Relaxed surfaces of LaMg2Ga4 (Immm)

Miller indices refer to the conventional cell with roughly a = 4.2 Å, b = 4.3 Å, c = 17.0 Å. A slab's termination, or an adsorbate's site, needn't be the most stable one. Unless it was free, the lattice is the bulk crystal's, which may come from another functional.

A (001) slab (8 Ga, 2 La and 4 Mg atoms), relaxed in r2SCAN:
14
Lattice="4.204 0 0 0 4.3093 0 0 0 30.3633" pbc="T T F"
Mg 2.102 0 7.964
Ga 0 2.155 8.25
Ga 2.102 2.155 9.704
La 0 0 10.951
Ga 2.102 2.155 12.222
Ga 0 2.155 13.55
Mg 2.102 0 14.093
Mg 0 2.155 16.27
Ga 2.102 0 16.814
Ga 0 0 18.141
La 2.102 2.155 19.412
Ga 0 0 20.659
Ga 2.102 0 22.113
Mg 0 2.155 22.4

A (013) slab (16 Ga, 4 La and 8 Mg atoms), relaxed in r2SCAN:
28
Lattice="4.204 0 0 2.102 10.6339 0 0 0 28.9316" pbc="T T F"
Ga 2.102 0.601 8.464
Mg 4.204 8.457 8.631
Ga 2.102 10.092 9.237
La 4.204 2.684 9.295
Ga 4.204 6.009 9.56
Ga 2.102 4.914 10.161
Mg 2.102 7.733 10.91
Mg 2.102 0.17 11.31
Ga 2.102 2.956 11.757
Ga 4.204 1.881 12.605
La 4.204 5.224 12.775
Ga 4.204 8.598 12.88
Ga 2.102 7.557 13.743
Mg 2.102 10.366 14.288
Mg 2.102 2.731 14.644
Ga 2.102 5.541 15.189
Ga 4.204 4.5 16.052
La 4.204 7.874 16.157
Ga 2.102 0.583 16.327
Ga 2.102 10.141 17.174
Mg 4.204 2.294 17.622
Mg 2.102 5.365 18.021
Ga 2.102 8.183 18.771
Ga 4.204 7.088 19.372
La 4.204 10.413 19.637
Ga 2.102 3.005 19.695
Mg 4.204 4.64 20.301
Ga 4.204 1.862 20.467

A (015) slab (16 Ga, 4 La and 8 Mg atoms), relaxed in r2SCAN:
28
Lattice="4.204 0 0 2.102 13.6879 0 0 0 25.0326" pbc="T T F"
Ga 4.204 10.296 8.051
Ga 2.102 4.56 8.208
La 4.204 6.798 8.48
Ga 2.102 9.131 8.571
Mg 2.102 11.994 8.88
Mg 2.102 1.911 9.036
Ga 4.204 3.655 9.25
Ga 4.204 13.359 10.396
Ga 2.102 7.725 10.74
Mg 2.102 4.892 11.072
La 4.204 10.124 11.277
Mg 4.204 1.861 11.474
Ga 2.102 12.688 11.573
Ga 4.204 6.89 11.846
Ga 2.102 3.164 13.187
Ga 2.102 11.054 13.46
Mg 2.102 8.193 13.559
La 4.204 13.618 13.756
Mg 4.204 5.162 13.961
Ga 4.204 2.329 14.293
Ga 4.204 10.383 14.637
Ga 2.102 6.399 15.782
Mg 4.204 8.143 15.997
Mg 2.102 11.748 16.152
Ga 4.204 0.923 16.462
La 2.102 3.256 16.553
Ga 4.204 5.494 16.825
Ga 4.204 13.446 16.982

A (112) slab (16 Ga, 4 La and 8 Mg atoms), relaxed in r2SCAN with the first 14 atoms held:
28
Lattice="6.0203 0 0 -0.0745 8.9639 0 0 0 25.2398" pbc="T T F"
Ga 4.627 0.924 10.655
Mg 1.617 1.442 10.839
Ga 3.085 5.768 10.784
La 0.074 6.943 11.203
Mg 4.627 3.481 11.566
Ga 3.085 8.119 11.622
Ga 1.617 3.999 11.751
Ga 1.617 8.877 13.489
Ga 0.149 4.757 13.618
Mg 4.701 0.432 13.674
La 3.159 5.933 14.037
Mg 1.691 2.471 14.4
Ga 0.149 7.109 14.456
Ga 4.701 2.989 14.585
Ga 0.121 6.726 7.949
Ga 1.809 1.858 7.992
Mg 4.548 2.455 8.297
La 3.042 7.935 8.29
Ga 0.125 0.155 8.683
Mg 1.462 4.451 8.835
Ga 4.52 5.093 8.825
Ga 4.734 7.784 16.415
Mg 1.771 8.426 16.404
Ga 3.183 3.758 16.557
Mg 4.78 1.458 16.942
La 0.192 4.941 16.95
Ga 1.499 2.055 17.248
Ga 3.112 6.151 17.291
